Relaxed structures: Tl(0001) on Na2O(111) (antifluorite structure)

The metal film is strained to fit the substrate, and the learned potential PET-MAD placed it. DFT then relaxed the substrate's upper half and the film's two nearest planes, with the rest of the film rigid.

The strained film alone (36 Tl atoms), relaxed in r2SCAN+rVV10:
36
Lattice="-9.6836 3.3545 0 -7.7469 -6.709 0 0 0 30.347" pbc="T T F"
Tl -12.301 -4.655 16.484
Tl -6.541 -3.577 16.541
Tl -12.995 -1.332 16.482
Tl -7.143 -0.197 16.537
Tl -9.103 -5.799 16.587
Tl -15.573 -3.593 16.557
Tl -9.73 -2.414 16.552
Tl -3.95 -1.329 16.572
Tl -10.411 0.902 16.572
Tl -8.468 -3.934 19.335
Tl -11.69 -2.815 19.304
Tl -14.904 -1.694 19.306
Tl -5.886 -1.709 19.327
Tl -9.09 -0.574 19.327
Tl -12.331 0.516 19.319
Tl -3.324 0.535 19.321
Tl -6.507 1.67 19.304
Tl -9.752 2.776 19.346
Tl -9.111 -5.8 22.008
Tl -12.339 -4.682 22.008
Tl -15.567 -3.564 22.008
Tl -6.529 -3.564 22.008
Tl -9.757 -2.446 22.008
Tl -12.985 -1.328 22.008
Tl -3.947 -1.328 22.008
Tl -7.174 -0.209 22.008
Tl -10.402 0.909 22.008
Tl -8.466 -3.937 24.767
Tl -11.693 -2.818 24.767
Tl -14.921 -1.7 24.767
Tl -5.883 -1.7 24.767
Tl -9.111 -0.582 24.767
Tl -12.339 0.536 24.767
Tl -3.301 0.536 24.767
Tl -6.529 1.654 24.767
Tl -9.757 2.772 24.767

The substrate's slab alone (42 Na and 21 O atoms), relaxed in r2SCAN+rVV10:
63
Lattice="-9.6836 3.3545 0 -7.7469 -6.709 0 0 0 30.347" pbc="T T F"
Na -11.622 -4.474 5.5
Na -7.748 -4.474 5.5
Na -13.558 -1.12 5.5
Na -9.685 -1.12 5.5
Na -5.812 -1.12 5.5
Na -1.938 -1.12 5.5
Na -7.748 2.235 5.5
O -9.685 -5.593 6.307
O -15.495 -2.238 6.307
O -11.622 -2.238 6.307
O -7.748 -2.238 6.307
O -3.875 -2.238 6.307
O -9.685 1.116 6.307
O -5.812 1.116 6.307
Na -13.558 -3.356 7.095
Na -9.685 -3.356 7.095
Na -5.812 -3.356 7.095
Na -11.622 -0.002 7.095
Na -7.748 -0.002 7.095
Na -3.875 -0.002 7.095
Na -0.002 -0.002 7.095
Na -9.684 -5.591 8.681
Na -15.494 -2.237 8.681
Na -11.62 -2.237 8.681
Na -7.747 -2.237 8.681
Na -3.874 -2.237 8.681
Na -9.684 1.118 8.681
Na -5.81 1.118 8.681
O -13.557 -3.355 9.472
O -9.684 -3.355 9.472
O -5.81 -3.355 9.472
O -11.62 0 9.472
O -7.747 0 9.472
O -3.873 0 9.472
O 0 0 9.472
Na -11.621 -4.473 10.263
Na -7.747 -4.473 10.263
Na -13.557 -1.119 10.263
Na -9.684 -1.119 10.263
Na -5.811 -1.119 10.263
Na -1.937 -1.119 10.263
Na -7.747 2.236 10.263
Na -13.559 -3.356 11.848
Na -9.685 -3.356 11.848
Na -5.812 -3.356 11.848
Na -11.622 -0.001 11.848
Na -7.748 -0.001 11.848
Na -3.875 -0.001 11.848
Na -0.002 -0.001 11.848
O -11.622 -4.475 12.636
O -7.749 -4.475 12.636
O -13.559 -1.12 12.636
O -9.685 -1.12 12.636
O -5.812 -1.12 12.636
O -1.938 -1.12 12.636
O -7.749 2.234 12.636
Na -9.687 -5.593 13.443
Na -15.497 -2.238 13.443
Na -11.623 -2.238 13.443
Na -7.75 -2.238 13.443
Na -3.876 -2.238 13.443
Na -9.687 1.116 13.443
Na -5.813 1.116 13.443

The strained film alone (36 Tl atoms), relaxed in r2SCAN+rVV10:
36
Lattice="-9.6836 3.3545 0 -7.7469 -6.709 0 0 0 30.347" pbc="T T F"
Tl -9.073 -5.812 15.609
Tl -12.301 -4.694 15.609
Tl -15.528 -3.576 15.609
Tl -6.49 -3.576 15.609
Tl -9.718 -2.458 15.609
Tl -12.946 -1.34 15.609
Tl -3.908 -1.34 15.609
Tl -7.136 -0.222 15.609
Tl -10.364 0.896 15.609
Tl -8.429 -3.951 18.434
Tl -11.656 -2.833 18.434
Tl -14.884 -1.715 18.434
Tl -5.846 -1.714 18.434
Tl -9.074 -0.596 18.434
Tl -12.302 0.522 18.434
Tl -3.264 0.522 18.434
Tl -6.492 1.64 18.434
Tl -9.72 2.758 18.434
Tl -9.072 -5.813 21.165
Tl -12.3 -4.694 21.165
Tl -15.528 -3.576 21.165
Tl -6.49 -3.576 21.165
Tl -9.718 -2.458 21.165
Tl -12.945 -1.34 21.165
Tl -3.907 -1.34 21.165
Tl -7.135 -0.222 21.165
Tl -10.363 0.896 21.165
Tl -8.426 -3.949 23.924
Tl -11.654 -2.831 23.924
Tl -14.882 -1.713 23.924
Tl -5.844 -1.713 23.924
Tl -9.072 -0.594 23.924
Tl -12.3 0.524 23.924
Tl -3.262 0.524 23.924
Tl -6.49 1.642 23.924
Tl -9.718 2.76 23.924
